Relaxed structures: Pm-3m RuAl(100) on I-42d CuBSe2(110)

8 cells of RuAl(100) on 2 of CuBSe2(110), with [001] along [1-11]; the film is strained by +2.3% and −1.0% in the plane and −0.4% along its normal. The learned potential PET-MAD placed the film on the substrate, for up to three pairs of terminations. DFT then relaxed up to 6 Å on each side of the interface, with the rest of the substrate held and the rest of the film rigid, and the same atoms of each slab alone.

The interface (32 Al, 20 B, 20 Cu, 32 Ru and 40 Se atoms), relaxed in r2SCAN+rVV10:
144
Lattice="6.0952 0 0 3.0293 11.7986 0 0 0 43.2" pbc="T T F"
Se 5.229 0.95 7.056
Se 3.696 6.85 7.056
Se 1.321 3.395 7.71
Se 5.883 9.294 7.71
Cu 1.894 5.713 7.987
Cu 6.456 11.612 7.987
B 5.563 2.562 8.055
B 4.03 8.461 8.055
Cu 5.966 0.221 9.22
Cu 4.433 6.121 9.22
Se 4.337 3.617 9.251
Se 2.804 9.516 9.251
B 2.36 2.938 9.43
B 6.922 8.837 9.43
Se 2.181 0.868 9.638
Se 6.743 6.767 9.638
Se 1.467 3.819 11.13
Se 6.029 9.718 11.13
Cu 5.363 2.962 11.312
B 7.603 5.894 11.309
Cu 3.83 8.861 11.312
B 6.07 11.793 11.309
Se 5.032 0.606 11.445
Se 3.5 6.506 11.445
Se 1.989 0.601 12.989
Se 6.551 6.501 12.989
B 0 0 13.161
Cu 2.281 2.95 13.161
B 4.562 5.899 13.161
Cu 6.843 8.849 13.161
Se 4.48 3.823 13.333
Se 2.947 9.722 13.333
Se 5.247 0.874 14.853
Se 3.714 6.773 14.853
Cu 3.048 0 15.025
B 5.329 2.95 15.025
Cu 1.515 5.899 15.025
B 3.796 8.849 15.025
Se 1.222 3.551 15.197
Se 5.785 9.45 15.197
Se 4.27 3.551 16.717
Se 2.737 9.45 16.717
Cu 0 0 16.889
B 2.281 2.95 16.889
Cu 4.562 5.899 16.889
B 6.843 8.849 16.889
Se 2.199 0.874 17.061
Se 6.762 6.773 17.061
Se 1.433 3.823 18.582
Se 5.995 9.722 18.582
B 3.048 0 18.754
Cu 5.329 2.95 18.754
B 1.515 5.899 18.754
Cu 3.796 8.849 18.754
Se 5.037 0.601 18.926
Se 3.503 6.501 18.926
Se 2.023 0.586 20.448
Se 6.519 6.519 20.45
Cu 2.3 2.922 20.601
B 4.534 5.873 20.611
Cu 6.854 8.896 20.648
B 3.07 11.778 20.602
Se 4.466 3.815 20.773
Se 2.971 9.722 20.829
Se 5.347 0.846 22.294
Se 3.637 6.802 22.259
Cu 6.209 11.566 22.318
B 5.377 2.978 22.437
B 3.944 8.857 22.44
Cu 7.499 5.866 22.523
Se 1.211 3.501 22.662
Se 5.873 9.286 22.802
Se 4.176 3.313 24.065
Cu 6.128 0.355 24.485
Cu 3.073 6.098 24.472
Se 3.085 9.188 24.466
Se 2.954 0.366 24.633
Se 6.15 6.186 24.588
B 1.433 3.213 24.682
B 6.055 9.174 25.221
Ru 4.638 7.743 25.899
Ru 7.608 7.741 25.85
Ru 4.549 10.594 25.915
Ru 7.514 10.582 25.882
Ru 1.527 1.758 26.021
Ru 4.509 1.765 25.956
Ru 1.516 4.761 25.975
Ru 4.651 4.769 25.963
Al 3.093 6.211 27.432
Al 6.053 0.31 27.453
Al 3.082 3.25 27.468
Al 6.07 3.281 27.47
Al 6.095 6.219 27.544
Al 3.037 9.16 27.524
Al 6.089 9.158 27.536
Al 3.09 0.308 27.555
Ru 1.526 1.807 28.938
Ru 4.588 1.795 28.949
Ru 1.545 4.718 28.925
Ru 4.574 4.737 28.94
Ru 4.567 7.687 28.943
Ru 7.632 7.671 28.923
Ru 7.616 10.631 28.945
Ru 4.554 10.653 28.933
Al 3.057 0.315 30.421
Al 6.108 0.314 30.423
Al 3.056 3.261 30.425
Al 6.102 3.273 30.423
Al 3.047 6.21 30.421
Al 6.106 6.208 30.418
Al 3.047 9.161 30.426
Al 6.093 9.159 30.418
Ru 1.534 1.788 31.897
Ru 4.581 1.788 31.897
Ru 1.529 4.737 31.897
Ru 4.577 4.737 31.897
Ru 4.572 7.687 31.897
Ru 7.62 7.687 31.897
Ru 4.568 10.637 31.897
Ru 7.615 10.637 31.897
Al 3.061 0.313 33.336
Al 6.108 0.313 33.336
Al 3.056 3.263 33.336
Al 6.104 3.263 33.336
Al 3.052 6.212 33.336
Al 6.099 6.212 33.336
Al 3.047 9.162 33.336
Al 6.095 9.162 33.336
Ru 1.534 1.787 34.895
Ru 4.581 1.787 34.895
Ru 1.529 4.736 34.895
Ru 4.577 4.736 34.895
Ru 4.572 7.686 34.895
Ru 7.62 7.686 34.895
Ru 4.568 10.636 34.895
Ru 7.615 10.636 34.895
Al 3.06 0.315 36.144
Al 6.108 0.315 36.144
Al 3.056 3.265 36.144
Al 6.103 3.265 36.144
Al 3.051 6.214 36.144
Al 6.099 6.214 36.144
Al 3.047 9.164 36.144
Al 6.094 9.164 36.144

The strained slab of Pm-3m RuAl(100) alone (32 Al and 32 Ru atoms), relaxed in r2SCAN+rVV10:
64
Lattice="6.0952 0 0 3.0293 11.7986 0 0 0 24" pbc="T T F"
Ru 1.336 4.426 6.943
Ru 4.349 7.392 6.949
Ru 4.806 10.96 6.944
Ru 1.23 1.793 7.041
Ru 4.821 1.887 6.957
Ru 4.849 4.8 7.01
Ru 7.871 7.963 6.971
Ru 7.374 10.441 7.004
Al 3.145 0.447 8.431
Al 3.103 3.258 8.398
Al 2.95 6.074 8.393
Al 6.222 6.273 8.415
Al 5.947 9.057 8.396
Al 3.202 9.267 8.404
Al 6.01 0.225 8.459
Al 6.055 3.273 8.614
Ru 4.54 7.629 9.839
Ru 7.663 7.735 9.82
Ru 7.571 10.58 9.837
Ru 1.524 1.772 9.867
Ru 4.573 1.789 9.911
Ru 1.54 4.712 9.884
Ru 4.577 4.779 9.878
Ru 4.607 10.68 9.85
Al 6.093 0.284 11.348
Al 6.13 6.232 11.34
Al 6.071 9.134 11.342
Al 3.071 9.174 11.341
Al 3.069 0.305 11.369
Al 3.057 3.263 11.358
Al 6.103 3.265 11.38
Al 3.03 6.217 11.364
Ru 1.535 1.785 12.814
Ru 4.583 1.785 12.814
Ru 1.531 4.734 12.814
Ru 4.578 4.734 12.814
Ru 4.574 7.684 12.814
Ru 7.621 7.684 12.814
Ru 4.569 10.634 12.814
Ru 7.617 10.634 12.814
Al 3.062 0.31 14.253
Al 6.11 0.31 14.253
Al 3.058 3.26 14.253
Al 6.105 3.26 14.253
Al 3.053 6.209 14.253
Al 6.101 6.209 14.253
Al 3.049 9.159 14.253
Al 6.096 9.159 14.253
Ru 1.535 1.784 15.811
Ru 4.583 1.784 15.811
Ru 1.531 4.733 15.811
Ru 4.578 4.733 15.811
Ru 4.574 7.683 15.811
Ru 7.621 7.683 15.811
Ru 4.569 10.633 15.811
Ru 7.617 10.633 15.811
Al 3.062 0.312 17.06
Al 6.109 0.312 17.06
Al 3.057 3.261 17.06
Al 6.105 3.261 17.06
Al 3.053 6.211 17.06
Al 6.1 6.211 17.06
Al 3.048 9.161 17.06
Al 6.096 9.161 17.06
